Relaxed structures: Sn(100) on MgWO4(−111) (wolframite structure)

The metal film is strained to fit the substrate, and the learned potential PET-MAD placed it. DFT then relaxed the substrate's upper half and the film's two nearest planes, with the rest of the film rigid.

The substrate's slab alone (12 Mg, 48 O and 12 W atoms), relaxed in r2SCAN+rVV10:
72
Lattice="6.7478 0 0 -0.3437 13.208 0 0 0 31.2689" pbc="T T F"
O 4.972 5.843 5.5
O 1.426 12.447 5.5
O 2.415 5.964 5.558
O 5.617 12.568 5.558
O 4.18 1.388 5.835
O 0.634 7.992 5.835
Mg 2.248 1.281 6.33
O 2.578 3.505 6.311
Mg 5.45 7.885 6.33
O 5.78 10.109 6.311
O 0.258 1.796 6.385
O 3.46 8.4 6.385
W 3.934 4.795 6.505
W 0.388 11.399 6.505
W 5.547 0.702 6.677
W 2.001 7.306 6.677
Mg 0.606 3.83 6.902
Mg 3.808 10.434 6.902
O 5.279 3.82 7.237
O 1.734 10.424 7.237
O 0.734 5.784 7.54
O 3.936 12.387 7.54
O 3.489 5.909 7.842
O -0.057 12.513 7.842
O 2.526 1.099 8.379
O 5.728 7.702 8.379
O 5.215 1.204 8.526
O 1.669 7.808 8.526
O 0.784 3.157 8.833
O 3.986 9.761 8.833
Mg 5.518 3.101 9.287
W 0.371 6.345 9.321
Mg 1.972 9.705 9.287
W 3.573 12.949 9.321
O 3.503 3.527 9.45
O -0.043 10.131 9.45
O 5.759 5.211 9.581
O 2.213 11.815 9.581
W 2.14 2.372 9.716
W 5.338 8.995 9.734
Mg 0.221 12.269 9.828
Mg 3.751 5.669 9.851
O 4.928 12.196 10.218
O 1.707 5.586 10.258
O 0.855 0.95 10.529
O 3.975 7.566 10.529
O 3.531 1.043 10.655
O -0.062 7.623 10.655
O 5.749 2.819 11.197
O 2.135 9.431 11.325
O 1.781 2.959 11.511
O 4.972 9.588 11.495
O 0.489 11.589 11.733
O 3.973 4.907 11.854
Mg 5.211 11.534 12.135
Mg 1.915 4.876 12.164
W 0.566 1.446 12.39
W 3.575 8.094 12.354
W 5.305 3.884 12.552
Mg 0.109 7.148 12.591
W 1.877 10.783 12.612
O 5.864 0.358 12.659
Mg 3.865 0.864 12.701
O -0.075 5.178 12.732
O 2.152 6.956 12.701
O 3.279 11.983 12.689
O 4.989 7.397 13.147
O 1.925 0.756 13.235
O 0.095 2.78 13.505
O 4.27 2.816 13.532
O 3.286 9.452 13.492
O 0.97 10.395 14.024

The strained film alone (40 Sn atoms), relaxed in r2SCAN+rVV10:
40
Lattice="6.7478 0 0 -0.3437 13.208 0 0 0 31.2689" pbc="T T F"
Sn 6.495 6.691 15.586
Sn 3.614 11.962 16.314
Sn 2.533 1.427 16.403
Sn 5.008 9.263 16.354
Sn 5.33 2.555 16.544
Sn 1.142 4.098 16.465
Sn 3.949 5.221 16.524
Sn 2.398 7.805 16.538
Sn 1.015 10.471 16.538
Sn 6.373 13.106 16.539
Sn 6.124 7.192 18.577
Sn 3.267 12.476 19.205
Sn 6.008 1.108 19.311
Sn 2.17 1.937 19.301
Sn 4.598 3.744 19.303
Sn 0.757 4.629 19.349
Sn 3.231 6.408 19.294
Sn 1.728 9.005 19.31
Sn 4.684 9.796 19.305
Sn 0.338 11.661 19.319
Sn 2.556 1.264 22.287
Sn 5.576 1.925 22.287
Sn 1.138 3.906 22.287
Sn 4.157 4.566 22.287
Sn 6.467 6.548 22.287
Sn 2.739 7.208 22.287
Sn 5.049 9.189 22.287
Sn 1.321 9.85 22.287
Sn 3.631 11.831 22.287
Sn -0.098 12.491 22.287
Sn 5.93 1.264 25.22
Sn 2.202 1.925 25.22
Sn 4.512 3.906 25.22
Sn 0.783 4.566 25.22
Sn 3.094 6.548 25.22
Sn 6.113 7.208 25.22
Sn 1.675 9.189 25.22
Sn 4.695 9.85 25.22
Sn 0.257 11.831 25.22
Sn 3.276 12.491 25.22

The substrate's slab alone (12 Mg, 48 O and 12 W atoms), relaxed in r2SCAN+rVV10:
72
Lattice="6.7478 0 0 -0.3437 13.208 0 0 0 31.2689" pbc="T T F"
O 4.972 5.843 5.5
O 1.426 12.447 5.5
O 2.415 5.964 5.558
O 5.617 12.568 5.558
O 4.18 1.388 5.835
O 0.634 7.992 5.835
Mg 2.248 1.281 6.33
O 2.578 3.505 6.311
Mg 5.45 7.885 6.33
O 5.78 10.109 6.311
O 0.258 1.796 6.385
O 3.46 8.4 6.385
W 3.934 4.795 6.505
W 0.388 11.399 6.505
W 5.547 0.702 6.677
W 2.001 7.306 6.677
Mg 0.606 3.83 6.902
Mg 3.808 10.434 6.902
O 5.279 3.82 7.237
O 1.734 10.424 7.237
O 0.734 5.784 7.54
O 3.936 12.387 7.54
O 3.489 5.909 7.842
O -0.057 12.513 7.842
O 2.526 1.099 8.379
O 5.728 7.702 8.379
O 5.215 1.204 8.526
O 1.669 7.808 8.526
O 0.784 3.157 8.833
O 3.986 9.761 8.833
Mg 5.518 3.101 9.287
W 0.371 6.345 9.321
Mg 1.972 9.705 9.287
W 3.573 12.949 9.321
O 3.503 3.527 9.45
O -0.043 10.131 9.45
O 5.759 5.211 9.581
O 2.213 11.815 9.581
W 2.138 2.376 9.723
W 5.34 8.98 9.723
Mg 3.752 5.662 9.839
Mg 0.206 12.266 9.839
O 1.713 5.578 10.234
O 4.915 12.182 10.234
O 0.84 0.936 10.53
O 4.042 7.54 10.53
O 3.526 1.034 10.661
O -0.02 7.638 10.661
O 5.771 2.84 11.203
O 2.225 9.444 11.203
O 1.775 2.953 11.509
O 4.977 9.557 11.509
O 3.973 4.925 11.822
O 0.427 11.528 11.822
Mg 1.892 4.905 12.153
Mg 5.094 11.509 12.153
W 0.513 1.444 12.382
W 3.715 8.048 12.382
W 5.322 3.945 12.545
W 1.776 10.549 12.545
O 5.801 0.348 12.665
Mg 3.81 0.867 12.709
O -0.073 5.235 12.74
O 2.255 6.953 12.665
Mg 0.265 7.471 12.709
O 3.129 11.839 12.74
O 1.879 0.753 13.221
O 5.081 7.357 13.221
O 0.093 2.785 13.5
O 4.282 2.888 13.54
O 3.295 9.389 13.5
O 0.737 9.492 13.54

The strained film alone (40 Sn atoms), relaxed in r2SCAN+rVV10:
40
Lattice="6.7478 0 0 -0.3437 13.208 0 0 0 31.2689" pbc="T T F"
Sn 2.242 0.89 15.866
Sn 4.922 2.188 15.862
Sn 0.824 3.532 15.866
Sn 3.504 4.83 15.862
Sn 6.154 6.174 15.866
Sn 2.086 7.471 15.862
Sn 4.735 8.815 15.866
Sn 0.667 10.113 15.862
Sn 3.317 11.457 15.866
Sn 5.997 12.754 15.862
Sn 5.536 1.071 18.659
Sn 1.656 1.997 18.662
Sn 4.118 3.713 18.659
Sn 0.238 4.638 18.662
Sn 2.7 6.355 18.659
Sn 5.567 7.28 18.662
Sn 1.281 8.996 18.659
Sn 4.149 9.922 18.662
Sn -0.137 11.638 18.659
Sn 2.731 12.563 18.662
Sn 2.082 1.208 21.68
Sn 5.101 1.868 21.68
Sn 0.664 3.85 21.68
Sn 3.683 4.51 21.68
Sn 5.993 6.491 21.68
Sn 2.264 7.152 21.68
Sn 4.575 9.133 21.68
Sn 0.846 9.793 21.68
Sn 3.156 11.774 21.68
Sn 6.176 12.435 21.68
Sn 5.456 1.208 24.614
Sn 1.727 1.868 24.614
Sn 4.037 3.85 24.614
Sn 0.309 4.51 24.614
Sn 2.619 6.491 24.614
Sn 5.638 7.152 24.614
Sn 1.201 9.133 24.614
Sn 4.22 9.793 24.614
Sn -0.217 11.774 24.614
Sn 2.802 12.435 24.614
